Relaxed crystal structures

CuGe2O5 (I4/mcm), relaxed in r2SCAN:
{"group": "I4/mcm", "cell": {"a": 4.92, "c": 14.801}, "sites": [["Cu", "4d", 0, 0.5, 0], ["Ge", "8f", 0, 0, 0.1338], ["O", "4a", 0, 0, 0.25], ["O", "16l", 0.1946, 0.6946, 0.0957]]}

CuGe2O5 (Pnnm), relaxed in r2SCAN:
{"group": "Pnnm", "cell": {"a": 8.289, "b": 8.128, "c": 5.782}, "sites": [["Ge", "4e", 0, 0, 0.2421], ["Cu", "4g", 0.3757, 0.1359, 0.5], ["Ge", "4g", 0.2327, 0.2451, 0], ["O", "4g", 0.4202, 0.3699, 0.5], ["O", "4g", 0.4232, 0.3632, 0], ["O", "4g", 0.1012, 0.4055, 0], ["O", "8h", 0.1987, 0.123, 0.2467]]}

CuGe2O5 (Pmma), relaxed in r2SCAN:
{"group": "Pmma", "cell": {"a": 6.141, "b": 2.909, "c": 8.736}, "sites": [["Cu", "2a", 0, 0, 0], ["Ge", "2f", 0.25, 0.5, 0.3222], ["Ge", "2e", 0.25, 0, 0.6765], ["O", "2e", 0.25, 0, 0.1733], ["O", "2e", 0.25, 0, 0.4594], ["O", "2e", 0.25, 0, 0.8849], ["O", "4j", 0.5523, 0.5, 0.326]]}

CuGe2O5 (P1), relaxed in r2SCAN:
{"group": "P1", "cell": {"a": 2.887, "b": 6.158, "c": 43.635, "alpha": 90.03, "beta": 91.8, "gamma": 90.02}, "sites": [["Cu", "1a", 0, 0, 0], ["Cu", "1a", 0.0008, 0.5021, 0], ["Cu", "1a", 0.2041, 0.9987, 0.1149], ["Cu", "1a", 0.2113, 0.5063, 0.115], ["Cu", "1a", 0.42, 0.7543, 0.941], ["Cu", "1a", 0.4338, 0.2538, 0.9434], ["Cu", "1a", 0.5744, 0.7518, 0.0565], ["Cu", "1a", 0.577, 0.2517, 0.0592], ["Cu", "1a", 0.8047, 0.5053, 0.8847], ["Cu", "1a", 0.8138, 0.0075, 0.8847], ["Ge", "1a", 0.0024, 0.2556, 0.4641], ["Ge", "1a", 0.0364, 0.7558, 0.5355], ["Ge", "1a", 0.0704, 0.2561, 0.6068], ["Ge", "1a", 0.1044, 0.7563, 0.6782], ["Ge", "1a", 0.138, 0.2565, 0.7494], ["Ge", "1a", 0.1768, 0.7566, 0.821], ["Ge", "1a", 0.37, 0.7545, 0.179], ["Ge", "1a", 0.4005, 0.2548, 0.2498], ["Ge", "1a", 0.4346, 0.7551, 0.3214], ["Ge", "1a", 0.4684, 0.2554, 0.3927], ["Ge", "1a", 0.5024, 0.7556, 0.4641], ["Ge", "1a", 0.5364, 0.2558, 0.5354], ["Ge", "1a", 0.5704, 0.7561, 0.6068], ["Ge", "1a", 0.6043, 0.2563, 0.6781], ["Ge", "1a", 0.6383, 0.7565, 0.7497], ["Ge", "1a", 0.6697, 0.2565, 0.8205], ["Ge", "1a", 0.8606, 0.2545, 0.1785], ["Ge", "1a", 0.901, 0.7548, 0.2501], ["Ge", "1a", 0.9345, 0.2551, 0.3213], ["Ge", "1a", 0.9685, 0.7554, 0.3928], ["O", "1a", 0.0024, 0.5611, 0.4641], ["O", "1a", 0.0025, 0.9501, 0.4641], ["O", "1a", 0.0364, 0.0614, 0.5354], ["O", "1a", 0.0365, 0.4503, 0.5354], ["O", "1a", 0.0594, 0.2521, 0.0295], ["O", "1a", 0.0617, 0.7514, 0.0274], ["O", "1a", 0.0704, 0.5616, 0.6068], ["O", "1a", 0.0705, 0.9505, 0.6068], ["O", "1a", 0.0849, 0.7518, 0.085], ["O", "1a", 0.0945, 0.2532, 0.0893], ["O", "1a", 0.1043, 0.0618, 0.6781], ["O", "1a", 0.1044, 0.4508, 0.6781], ["O", "1a", 0.1383, 0.5622, 0.7496], ["O", "1a", 0.1384, 0.9508, 0.7496], ["O", "1a", 0.1703, 0.0583, 0.8199], ["O", "1a", 0.1706, 0.4548, 0.82], ["O", "1a", 0.333, 0.2544, 0.1483], ["O", "1a", 0.3775, 0.2545, 0.2061], ["O", "1a", 0.3881, 0.7548, 0.2225], ["O", "1a", 0.3908, 0.7538, 0.1374], ["O", "1a", 0.414, 0.7549, 0.2779], ["O", "1a", 0.4213, 0.255, 0.2935], ["O", "1a", 0.4477, 0.2552, 0.3491], ["O", "1a", 0.4553, 0.7553, 0.365], ["O", "1a", 0.4817, 0.7554, 0.4205], ["O", "1a", 0.4892, 0.2555, 0.4363], ["O", "1a", 0.5156, 0.2557, 0.4918], ["O", "1a", 0.5232, 0.7558, 0.5077], ["O", "1a", 0.5496, 0.7559, 0.5632], ["O", "1a", 0.5572, 0.256, 0.579], ["O", "1a", 0.5836, 0.2562, 0.6345], ["O", "1a", 0.5912, 0.7562, 0.6504], ["O", "1a", 0.6176, 0.7564, 0.706], ["O", "1a", 0.625, 0.2563, 0.7217], ["O", "1a", 0.6509, 0.2567, 0.7771], ["O", "1a", 0.6603, 0.2557, 0.862], ["O", "1a", 0.6609, 0.7563, 0.7935], ["O", "1a", 0.7019, 0.7568, 0.8513], ["O", "1a", 0.8689, 0.5566, 0.1796], ["O", "1a", 0.8691, 0.9524, 0.1795], ["O", "1a", 0.9006, 0.0605, 0.25], ["O", "1a", 0.9006, 0.4492, 0.2499], ["O", "1a", 0.9065, 0.7566, 0.911], ["O", "1a", 0.9202, 0.2595, 0.9148], ["O", "1a", 0.9315, 0.7515, 0.9704], ["O", "1a", 0.9345, 0.5607, 0.3214], ["O", "1a", 0.9346, 0.9496, 0.3214], ["O", "1a", 0.9498, 0.2515, 0.9727], ["O", "1a", 0.9684, 0.0609, 0.3927], ["O", "1a", 0.9685, 0.4498, 0.3927]]}

CuGe2O5 (P21/m), relaxed in r2SCAN:
{"group": "P2_1/m", "cell": {"a": 2.887, "b": 6.159, "c": 43.588, "beta": 91.42}, "sites": [["Cu", "2a", 0, 0, 0], ["Cu", "2e", 0.399, 0.25, 0.941], ["Cu", "2e", 0.5906, 0.25, 0.0564], ["Cu", "4f", 0.2284, 0.0028, 0.1149], ["Ge", "2e", 0.0134, 0.25, 0.5357], ["Ge", "2e", 0.067, 0.25, 0.6786], ["Ge", "2e", 0.1264, 0.25, 0.8215], ["Ge", "2e", 0.3823, 0.25, 0.1789], ["Ge", "2e", 0.4331, 0.25, 0.3215], ["Ge", "2e", 0.4866, 0.25, 0.4643], ["Ge", "2e", 0.5402, 0.25, 0.6072], ["Ge", "2e", 0.5938, 0.25, 0.7501], ["Ge", "2e", 0.9066, 0.25, 0.2501], ["Ge", "2e", 0.9599, 0.25, 0.3929], ["O", "2e", 0.0782, 0.25, 0.0273], ["O", "2e", 0.1003, 0.25, 0.0849], ["O", "2e", 0.3964, 0.25, 0.2224], ["O", "2e", 0.406, 0.25, 0.1372], ["O", "2e", 0.4168, 0.25, 0.2779], ["O", "2e", 0.4494, 0.25, 0.3651], ["O", "2e", 0.4703, 0.25, 0.4207], ["O", "2e", 0.503, 0.25, 0.5079], ["O", "2e", 0.5238, 0.25, 0.5635], ["O", "2e", 0.5565, 0.25, 0.6508], ["O", "2e", 0.5774, 0.25, 0.7064], ["O", "2e", 0.6124, 0.25, 0.7939], ["O", "2e", 0.6504, 0.25, 0.8517], ["O", "2e", 0.8846, 0.25, 0.911], ["O", "2e", 0.9112, 0.25, 0.9705], ["O", "4f", 0.0134, 0.5555, 0.5357], ["O", "4f", 0.0402, 0.0555, 0.6072], ["O", "4f", 0.0669, 0.5555, 0.6785], ["O", "4f", 0.0938, 0.0556, 0.7501], ["O", "4f", 0.1186, 0.552, 0.8205]]}

CuGe2O5 (C2/m), relaxed in r2SCAN:
{"group": "C2/m", "cell": {"a": 87.17, "b": 6.158, "c": 2.887, "beta": 91.41}, "sites": [["Cu", "4g", 0, 0.2523, 0], ["Cu", "4i", 0.0283, 0, 0.5936], ["Cu", "4i", 0.0294, 0.5, 0.599], ["Cu", "8j", 0.0575, 0.2475, 0.2291], ["Ge", "4i", 0.0895, 0, 0.3832], ["Ge", "4i", 0.1608, 0, 0.4337], ["Ge", "4i", 0.2322, 0, 0.4867], ["Ge", "4i", 0.1251, 0, 0.9073], ["Ge", "4i", 0.1964, 0, 0.9602], ["Ge", "4i", 0.2321, 0.5, 0.9867], ["Ge", "4i", 0.1607, 0.5, 0.9336], ["Ge", "4i", 0.0892, 0.5, 0.8745], ["Ge", "4i", 0.1964, 0.5, 0.4602], ["Ge", "4i", 0.1249, 0.5, 0.4069], ["O", "4i", 0.0139, 0, 0.0824], ["O", "4i", 0.0426, 0, 0.1027], ["O", "4i", 0.1112, 0, 0.3972], ["O", "4i", 0.0686, 0, 0.4075], ["O", "4i", 0.1389, 0, 0.4175], ["O", "4i", 0.1826, 0, 0.4499], ["O", "4i", 0.2103, 0, 0.4705], ["O", "4i", 0.246, 0.5, 0.4971], ["O", "4i", 0.2182, 0.5, 0.4764], ["O", "4i", 0.1746, 0.5, 0.4439], ["O", "4i", 0.1468, 0.5, 0.4233], ["O", "4i", 0.103, 0.5, 0.3884], ["O", "4i", 0.0741, 0.5, 0.3502], ["O", "4i", 0.0444, 0.5, 0.1143], ["O", "4i", 0.0145, 0.5, 0.0855], ["O", "8j", 0.2321, 0.1945, 0.9867], ["O", "8j", 0.1964, 0.3055, 0.9602], ["O", "8j", 0.1607, 0.1945, 0.9336], ["O", "8j", 0.125, 0.3056, 0.907], ["O", "8j", 0.0897, 0.198, 0.8823]]}

CuGe2O5 (Pmma), relaxed in r2SCAN+rVV10:
{"group": "Pmma", "cell": {"a": 14.316, "b": 2.969, "c": 4.759}, "sites": [["Cu", "2a", 0, 0, 0], ["Ge", "4j", 0.1404, 0.5, 0.5406], ["O", "4j", 0.0533, 0.5, 0.7927], ["O", "2f", 0.25, 0.5, 0.7057], ["O", "4i", 0.132, 0, 0.3372]]}

CuGe2O5 (Pmma), relaxed in r2SCAN+rVV10:
{"group": "Pmma", "cell": {"a": 6.13, "b": 2.902, "c": 8.714}, "sites": [["Cu", "2a", 0, 0, 0], ["Ge", "2f", 0.25, 0.5, 0.3218], ["Ge", "2e", 0.25, 0, 0.6763], ["O", "2e", 0.25, 0, 0.1727], ["O", "2e", 0.25, 0, 0.4594], ["O", "2e", 0.25, 0, 0.8849], ["O", "4j", 0.5521, 0.5, 0.3261]]}

CuGe2O5 (P2/m), relaxed in r2SCAN:
{"group": "P2/m", "cell": {"a": 6.18, "b": 2.872, "c": 8.758, "beta": 98.11}, "sites": [["Cu", "1a", 0, 0, 0], ["Cu", "1e", 0.5, 0.5, 0], ["Ge", "2m", 0.2804, 0, 0.6889], ["Ge", "2n", 0.2193, 0.5, 0.3278], ["O", "2m", 0.1822, 0, 0.1883], ["O", "2m", 0.2601, 0, 0.4678], ["O", "2m", 0.2981, 0, 0.9086], ["O", "2n", 0.0851, 0.5, 0.6711], ["O", "2n", 0.48, 0.5, 0.6973]]}

CuGe2O5 (P2/m), relaxed in r2SCAN:
{"group": "P2/m", "cell": {"a": 6.201, "b": 2.873, "c": 43.406, "beta": 91.89}, "sites": [["Cu", "1a", 0, 0, 0], ["Cu", "1e", 0.5, 0.5, 0], ["Cu", "2m", 0.7573, 0, 0.0552], ["Cu", "2n", 0.2547, 0.5, 0.0564], ["Cu", "2m", 0.5236, 0, 0.112], ["Cu", "2n", 0.0175, 0.5, 0.1133], ["Ge", "2n", 0.6846, 0.5, 0.1779], ["Ge", "2m", 0.1906, 0, 0.1749], ["Ge", "2m", 0.6975, 0, 0.2492], ["Ge", "2n", 0.1957, 0.5, 0.2479], ["Ge", "2n", 0.7101, 0.5, 0.3206], ["Ge", "2m", 0.2104, 0, 0.32], ["Ge", "2m", 0.7259, 0, 0.3924], ["Ge", "2n", 0.2257, 0.5, 0.3921], ["Ge", "2n", 0.7419, 0.5, 0.4642], ["Ge", "2m", 0.2419, 0, 0.464], ["O", "2m", 0.6969, 0, 0.0118], ["O", "2m", 0.0606, 0, 0.0435], ["O", "2m", 0.4508, 0, 0.069], ["O", "2m", 0.8292, 0, 0.0976], ["O", "2m", 0.2109, 0, 0.1298], ["O", "2m", 0.6653, 0, 0.1507], ["O", "2n", 0.38, 0.5, 0.1782], ["O", "2n", -0.0087, 0.5, 0.1727], ["O", "2m", 0.7025, 0, 0.2057], ["O", "2m", 0.7014, 0, 0.2928], ["O", "2m", 0.7175, 0, 0.3484], ["O", "2m", 0.7352, 0, 0.4362], ["O", "2m", 0.7485, 0, 0.492], ["O", "2m", 0.1826, 0, 0.2196], ["O", "2m", 0.2055, 0, 0.276], ["O", "2m", 0.2186, 0, 0.3641], ["O", "2m", 0.2325, 0, 0.42], ["O", "2n", 0.5019, 0.5, 0.2479], ["O", "2n", 0.8912, 0.5, 0.2498], ["O", "2n", 0.0158, 0.5, 0.3199], ["O", "2n", 0.4045, 0.5, 0.3205], ["O", "2n", 0.5316, 0.5, 0.3922], ["O", "2n", 0.9201, 0.5, 0.3924], ["O", "2n", 0.0476, 0.5, 0.464], ["O", "2n", 0.4362, 0.5, 0.4641]]}
